Relaxed structures: P-6m2 TaN(10-10) on Im-3m V(100)

1 cell of TaN(10-10) on 1 of V(100), with [1-210] along [001]; the film is strained by +3.4% and +1.7% in the plane and −0.8% along its normal. The learned potential PET-MAD placed the film on the substrate, for up to three pairs of terminations. DFT then relaxed up to 6 Å on each side of the interface, with the rest of the substrate held and the rest of the film rigid, and the same atoms of each slab alone.

The interface (5 N, 5 Ta and 8 V atoms), relaxed in r2SCAN+rVV10:
18
Lattice="2.9789 0 0 0 2.9789 0 0 0 35.84" pbc="T T F"
V 1.486 1.482 6.578
V 2.978 2.973 7.914
V 1.489 1.487 9.412
V 0 2.977 10.938
V 1.491 1.491 12.391
V 0.003 0.005 13.891
V 1.491 1.497 15.429
V 0.001 0.01 16.774
N 0.002 0.011 18.649
Ta 1.491 1.501 19.242
N 1.491 0.012 20.958
Ta 0.001 1.5 21.784
N 0.003 0.011 23.452
Ta 1.489 1.501 24.29
N 1.49 0.009 25.96
Ta 2.979 1.5 26.806
N 0 0.011 28.493
Ta 1.49 1.501 29.258

The strained slab of P-6m2 TaN(10-10) alone (5 N and 5 Ta atoms), relaxed in r2SCAN+rVV10:
10
Lattice="2.9789 0 0 0 2.9789 0 0 0 24" pbc="T T F"
N 0.001 0.015 6.692
Ta 1.492 1.506 7.27
N 1.492 0.016 9.026
Ta 0.003 1.505 9.849
N 0.004 0.016 11.527
Ta 1.49 1.506 12.365
N 1.491 0.014 14.035
Ta 0.001 1.505 14.881
N 0.001 0.016 16.568
Ta 1.491 1.506 17.333
